Relaxed structures from a DFT study of these cases:
- bulk polar (Pca21) ZrO2; stress-free
- bulk rock-salt VN; stress-free
- a shorted capacitor of polar (Pca21) ZrO2 (111) between N-ended VN(111) electrodes; 6 cation planes thick, rock-salt VN strained to fit the film, abrupt single-domain model

They can include metastable forms, forms that only their symmetry keeps from distorting, and reference structures, such as a clean host or a free molecule. Many lattices were held, and may come from another functional. Learned potentials proposed many of the starting structures, and made any amorphous part.

A periodic stack of film and electrode (35 N, 48 O, 28 V and 24 Zr atoms), relaxed in r2SCAN+rVV10 with its third lattice vector free:
135
Lattice="-3.5037 6.2559 0 -7.3049 0 0 -1.8724 -1.9548 31.578" pbc="T T T"
Zr -3.931 0.064 0.009
Zr -5.265 3.246 0.043
Zr -9.03 3.27 0.053
O -3.502 2.079 0.503
O -7.093 3.049 0.924
O -9.096 5.394 0.853
O -0.633 0.428 1.676
O -4.702 3.747 1.967
O -3.432 0.06 2.099
O -9.232 3.262 2.236
O -5.575 1.216 2.749
Zr -3.595 2.085 2.786
Zr -7.375 2.161 2.867
Zr -8.796 5.33 2.949
Zr -5.242 5.416 3.055
O -7.05 4.174 3.47
O -1.783 1.254 3.796
O -3.294 5.126 3.861
O -4.173 2.577 4.655
O -8.191 5.909 4.924
O -6.93 2.176 5.055
O -5.431 5.392 5.185
O -9.086 3.342 5.692
Zr -7.118 4.209 5.728
Zr -3.587 4.279 5.842
Zr -1.475 1.215 5.923
Zr -5.253 1.28 6.021
O -7.059 0.035 6.434
O -3.283 1.028 6.828
O -5.307 3.397 6.765
O -7.694 4.716 7.606
O -8.172 1.795 7.887
O -10.437 4.295 8.012
O -5.435 1.264 8.156
O -5.281 5.481 8.625
Zr -7.121 0.076 8.699
Zr -3.589 0.143 8.8
Zr -4.982 3.341 8.871
Zr -8.76 3.418 8.984
O -3.253 2.161 9.393
O -8.821 5.519 9.731
O -6.788 3.193 9.8
O -7.695 0.585 10.581
O -4.364 3.951 10.811
O -3.117 0.13 10.955
O -8.931 3.396 11.119
O -5.29 1.362 11.514
Zr -3.325 2.189 11.623
Zr -7.086 2.295 11.742
Zr -8.486 5.486 11.848
Zr -1.435 -0.731 11.956
O -6.765 4.3 12.447
O -8.84 1.415 12.677
O -10.264 5.291 12.81
O -3.976 2.834 13.405
O -4.289 -0.005 13.701
O -6.652 2.219 13.9
O -1.611 -0.674 14.089
Zr -8.417 1.354 14.72
O -8.672 3.614 14.745
Zr -10.653 4.28 14.744
Zr -6.78 4.423 14.684
Zr -5.006 1.405 14.928
N -6.777 0.148 15.54
O -2.976 1.827 15.581
O -5.142 3.494 15.593
O -3.752 -0.553 16.32
V -2.833 0.713 17.113
V -7.221 -0.119 17.33
N -10.495 4.481 17.962
N -8.845 0.117 18.248
N -6.228 0.88 18.33
N -3.695 1.754 18.275
N -8.328 2.842 18.325
N -5.789 3.619 18.401
V -9.891 3.135 19.043
V -4.797 4.754 19.243
V -5.203 1.95 19.3
V -7.86 1.264 19.589
V -7.3 3.916 19.59
N -2.752 -0.999 20.467
N -8.911 4.302 20.529
N -7.406 -0.209 20.636
N -9.416 1.657 20.613
N -4.15 3.402 20.587
N -6.752 2.527 20.667
N -4.782 0.775 20.755
V -4.222 -0.79 21.74
V -9.07 0.032 21.742
V -10.289 4.662 21.728
V -3.564 1.87 21.751
V -5.686 3.829 21.81
V -6.369 0.991 21.864
V -8.344 2.868 21.876
N -5.237 2.245 23.022
N -8.437 -1.392 23.058
N -5.789 -0.468 23.053
N -3.227 0.452 23.05
N -7.93 1.269 23.058
N -9.954 3.145 23.069
N -7.315 4.013 23.102
V -2.742 -1.03 24.269
V -7.421 -0.289 24.307
V -9.371 1.688 24.314
V -6.792 2.455 24.286
V -4.944 0.835 24.369
V -9.002 4.352 24.412
V -4.3 3.41 24.464
N -3.698 1.822 25.362
N -4.327 -0.731 25.497
N -9.019 0.089 25.482
N -6.38 0.991 25.542
N -8.406 2.831 25.476
N -5.784 3.688 25.535
N -10.527 4.489 25.644
V -7.941 1.292 26.587
V -7.321 3.94 26.649
V -5.916 -0.608 26.734
V -3.442 0.504 26.929
V -8.452 -1.442 27.033
N -2.801 -1.001 27.69
N -9.514 1.62 27.727
N -7.528 -0.158 27.765
N -6.942 2.484 27.91
N -4.92 0.658 27.976
N -8.844 4.321 27.979
N -11.645 3.535 28.36
V -9.884 3.074 28.564
V -5.461 2.164 28.673
O -9.808 2.689 30.346
O -5.368 2.25 30.606
O -3.068 -0.326 30.662
O -7.497 -0.699 30.919
Zr -2.011 -1.832 31.325
O -7.485 3.386 31.383
